Relaxed crystal structures

TiBeC (P4/nmm), relaxed in r2SCAN:
{"group": "P4/nmm", "origin": 2, "cell": {"a": 3.043, "c": 5.586}, "sites": [["Be", "2a", 0.75, 0.25, 0], ["C", "2c", 0.25, 0.25, 0.2109], ["Ti", "2c", 0.25, 0.25, 0.6468]]}

TiBeC (I41md), relaxed in r2SCAN:
{"group": "I4_1md", "cell": {"a": 3.114, "c": 10.621}, "sites": [["Ti", "4a", 0, 0, 0], ["C", "4a", 0, 0, 0.417], ["Be", "4a", 0, 0, 0.5834]]}
